Relaxed structures: Fm-3m BaO(100) on I-42d CuAlTe2(001)

5 cells of BaO(100) on 2 of CuAlTe2(001), with [031] along [110]; the film is strained by −2.4% and −2.4% in the plane and +2.0% along its normal. The learned potential PET-MAD placed the film on the substrate, for up to three pairs of terminations. DFT then relaxed up to 6 Å on each side of the interface, with the rest of the substrate held and the rest of the film rigid, and the same atoms of each slab alone.

The interface (14 Al, 35 Ba, 14 Cu, 35 O and 28 Te atoms), relaxed in r2SCAN+rVV10:
126
Lattice="6.0173 6.0173 0 -6.0173 6.0173 0 0 0 56" pbc="T T F"
Te -1.604 4.869 7.284
Te 4.414 4.869 7.284
Cu -2.387 3.642 9.282
Cu 3.63 3.642 9.282
Al -0.543 5.573 9.377
Al 5.474 5.573 9.377
Te -1.598 1.603 10.646
Te -4.499 4.511 10.604
Te 1.518 4.511 10.604
Te -1.598 7.62 10.646
Cu -3.025 6.016 12.102
Cu 2.993 6.016 12.102
Al 0.026 3.001 12.15
Al 0.026 9.018 12.15
Te -1.504 4.566 13.632
Te 4.513 4.566 13.632
Te -4.513 7.468 13.632
Te 1.504 7.468 13.632
Cu 0 0 15.127
Al -3.009 3.009 15.127
Al 3.009 3.009 15.127
Cu 0 6.017 15.127
Te -1.451 1.504 16.622
Te 1.451 4.513 16.622
Te -1.451 7.522 16.622
Te 1.451 10.53 16.622
Cu 0 3.009 18.117
Al -3.009 6.017 18.117
Al 3.009 6.017 18.117
Cu 0 9.026 18.117
Te 1.504 1.558 19.612
Te -1.504 4.459 19.612
Te 1.504 7.575 19.612
Te -1.504 10.477 19.612
Al 0 0 21.108
Cu -3.009 3.009 21.108
Cu 3.009 3.009 21.108
Al 0 6.017 21.108
Te -4.459 4.513 22.602
Te 1.558 4.513 22.602
Te -1.558 7.522 22.602
Te 4.459 7.522 22.602
Al -0.007 2.994 24.065
Cu -2.967 5.989 24.108
Al 0.01 8.981 24.135
Cu 3.031 6.027 24.166
Te -4.462 7.53 25.527
Te -1.36 4.637 25.596
Te 1.554 7.519 25.746
Te -1.428 10.588 25.667
Al -3.527 3.772 26.755
Cu -5.412 5.523 26.841
Al 2.377 3.636 26.863
Cu 0.704 5.363 27.022
Te -3.862 5.244 28.787
Te 1.387 4.057 29.226
Ba 0.049 1.207 31.546
O 1.279 3.695 31.567
Ba -1.223 4.914 31.599
Ba -2.251 8.505 31.596
Ba 2.524 6.21 31.686
Ba 1.24 9.658 31.745
O -2.297 2.502 31.896
O 4.877 4.895 31.905
O -3.556 6.121 31.86
O 0.061 7.28 31.896
O 0.097 1.308 34.341
O -2.361 8.531 34.322
Ba 1.271 3.692 34.386
O -1.119 4.885 34.361
O 2.455 6.086 34.394
O 1.278 9.709 34.435
Ba -2.311 2.497 34.489
Ba 4.882 4.909 34.486
Ba -3.545 6.114 34.458
Ba 0.05 7.29 34.494
Ba 0.07 1.289 37.287
O -2.337 2.493 37.287
O 1.274 3.696 37.287
Ba -1.133 4.9 37.287
O 4.884 4.9 37.287
O -3.54 6.103 37.287
Ba 2.477 6.103 37.287
O 0.07 7.306 37.287
Ba -2.337 8.51 37.287
Ba 1.274 9.713 37.287
O 0.07 1.289 40.1
Ba -2.337 2.493 40.1
Ba 1.274 3.696 40.1
O -1.133 4.9 40.1
Ba 4.884 4.9 40.1
Ba -3.54 6.103 40.1
O 2.477 6.103 40.1
Ba 0.07 7.306 40.1
O -2.337 8.51 40.1
O 1.274 9.713 40.1
Ba 0.07 1.289 42.913
O -2.337 2.493 42.913
O 1.274 3.696 42.913
Ba -1.133 4.9 42.913
O 4.884 4.9 42.913
O -3.54 6.103 42.913
Ba 2.477 6.103 42.913
O 0.07 7.306 42.913
Ba -2.337 8.51 42.913
Ba 1.274 9.713 42.913
Ba -2.334 2.494 45.738
Ba 1.276 3.698 45.738
Ba 4.887 4.901 45.738
Ba -3.538 6.104 45.738
Ba 0.073 7.308 45.738
O 0.073 1.287 45.802
O -1.131 4.898 45.802
O 2.48 6.101 45.802
O -2.334 8.508 45.802
O 1.276 9.711 45.802
O -2.343 2.495 48.361
O 1.267 3.699 48.361
O 4.878 4.902 48.361
O -3.547 6.106 48.361
O 0.064 7.309 48.361
Ba 0.069 1.29 48.533
Ba -1.134 4.901 48.533
Ba 2.476 6.104 48.533
Ba -2.338 8.511 48.533
Ba 1.273 9.714 48.533

The strained slab of Fm-3m BaO(100) alone (35 Ba and 35 O atoms), relaxed in r2SCAN+rVV10:
70
Lattice="6.0173 6.0173 0 -6.0173 6.0173 0 0 0 30.24" pbc="T T F"
Ba 0.078 1.315 6.699
Ba -1.125 4.926 6.699
Ba 2.484 6.128 6.7
Ba -2.329 8.536 6.7
Ba 1.282 9.739 6.699
O -2.33 2.516 6.859
O 1.28 3.72 6.86
O 4.891 4.923 6.86
O -3.534 6.126 6.859
O 0.077 7.33 6.86
O 0.077 1.316 9.389
O -1.126 4.926 9.39
O 2.484 6.129 9.389
O -2.33 8.537 9.389
O 1.281 9.74 9.389
Ba -2.329 2.519 9.487
Ba 1.281 3.722 9.487
Ba 4.892 4.926 9.488
Ba -3.532 6.129 9.487
Ba 0.078 7.332 9.488
Ba 0.079 1.315 12.312
O -2.328 2.519 12.312
O 1.282 3.722 12.312
Ba -1.124 4.926 12.312
O 4.893 4.926 12.312
O -3.531 6.129 12.312
Ba 2.486 6.129 12.312
O 0.079 7.333 12.312
Ba -2.328 8.536 12.312
Ba 1.283 9.739 12.312
O 0.079 1.315 15.125
Ba -2.328 2.519 15.125
Ba 1.282 3.722 15.125
O -1.124 4.926 15.125
Ba 4.893 4.926 15.125
Ba -3.531 6.129 15.125
O 2.486 6.129 15.125
Ba 0.079 7.333 15.125
O -2.328 8.536 15.125
O 1.283 9.739 15.125
Ba 0.079 1.315 17.937
O -2.328 2.519 17.937
O 1.282 3.722 17.937
Ba -1.124 4.926 17.937
O 4.893 4.926 17.937
O -3.531 6.129 17.937
Ba 2.486 6.129 17.937
O 0.079 7.333 17.937
Ba -2.328 8.536 17.937
Ba 1.283 9.739 17.937
O 0.082 1.314 20.826
Ba -2.325 2.52 20.763
Ba 1.285 3.724 20.763
O -1.122 4.924 20.826
Ba 4.895 4.927 20.763
Ba -3.529 6.131 20.763
O 2.489 6.127 20.826
Ba 0.082 7.334 20.763
O -2.325 8.534 20.826
O 1.285 9.738 20.826
O -2.335 2.521 23.386
O 1.276 3.725 23.386
O 4.886 4.928 23.386
O -3.538 6.132 23.386
O 0.072 7.335 23.386
Ba 0.078 1.316 23.558
Ba -1.126 4.927 23.558
Ba 2.485 6.13 23.558
Ba -2.329 8.537 23.558
Ba 1.281 9.74 23.558
